Relaxed surfaces of V2AlC (P63/mmc)

Miller indices refer to the conventional cell with roughly a = 2.9 Å, c = 13.1 Å. A slab's termination, or an adsorbate's site, needn't be the most stable one. Unless it was free, the lattice is the bulk crystal's, which may come from another functional.

A (0001) slab with CO added as an adsorbate (Al6C7OV12), relaxed in RPBE with the first 15 atoms held:
26
Lattice="0 5.0638 0 -4.3854 2.5319 0 0 0 25.6016" pbc="T T F"
Al -2.924 1.688 6.034
Al 0 1.688 6.034
Al -1.462 4.22 6.034
V -1.462 0.844 8.21
V -2.924 3.376 8.21
V 0 3.376 8.21
C 0 0 9.336
C -1.462 2.532 9.336
C -2.924 5.064 9.336
V -2.924 1.688 10.459
V 0 1.688 10.459
V -1.462 4.22 10.459
Al -1.462 0.844 12.642
Al -2.924 3.376 12.642
Al 0 3.376 12.642
V -0.002 1.693 14.838
V -1.459 4.215 14.838
V -2.93 6.748 14.792
C -4.378 2.534 15.951
C -1.459 2.533 15.976
C -2.918 5.069 15.951
V -1.506 0.875 17.053
V -2.918 3.321 17.053
V -4.285 5.966 17.092
C -3.092 6.655 18.413
O -2.08 2.175 18.911

A (0001) slab with CO added as an adsorbate (Al6C7OV12), relaxed in RPBE with the first 15 atoms held:
26
Lattice="0 5.0638 0 -4.3854 2.5319 0 0 0 25.6016" pbc="T T F"
Al -2.924 1.688 6.034
Al 0 1.688 6.034
Al -1.462 4.22 6.034
V -1.462 0.844 8.21
V -2.924 3.376 8.21
V 0 3.376 8.21
C 0 0 9.336
C -1.462 2.532 9.336
C -2.924 5.064 9.336
V -2.924 1.688 10.459
V 0 1.688 10.459
V -1.462 4.22 10.459
Al -1.462 0.844 12.642
Al -2.924 3.376 12.642
Al 0 3.376 12.642
V -1.48 4.201 14.839
V -4.385 4.251 14.834
V -2.905 6.733 14.838
C -4.385 2.534 15.848
C -1.477 2.534 16.016
C -2.907 5.067 16.016
V -1.387 0.804 17.039
V -2.997 3.336 17.038
V -4.385 5.987 17.059
C -4.382 7.279 18.462
O -4.38 3.411 18.88

A (0001) slab with CO added as an adsorbate (Al6C7OV12), relaxed in RPBE with the first 15 atoms held:
26
Lattice="0 5.0638 0 -4.3854 2.5319 0 0 0 25.6016" pbc="T T F"
Al -2.924 1.688 6.034
Al 0 1.688 6.034
Al -1.462 4.22 6.034
V -1.462 0.844 8.21
V -2.924 3.376 8.21
V 0 3.376 8.21
C 0 0 9.336
C -1.462 2.532 9.336
C -2.924 5.064 9.336
V -2.924 1.688 10.459
V 0 1.688 10.459
V -1.462 4.22 10.459
Al -1.462 0.844 12.642
Al -2.924 3.376 12.642
Al 0 3.376 12.642
V -2.924 1.695 14.834
V -4.38 4.217 14.834
V -1.468 4.217 14.834
C -1.457 2.529 15.975
C -2.924 5.069 15.975
C -0.005 5.061 15.975
V -1.462 0.844 17.034
V -2.924 3.376 17.049
V 0 3.376 17.034
C -2.924 3.376 19.025
O -2.924 3.376 20.193
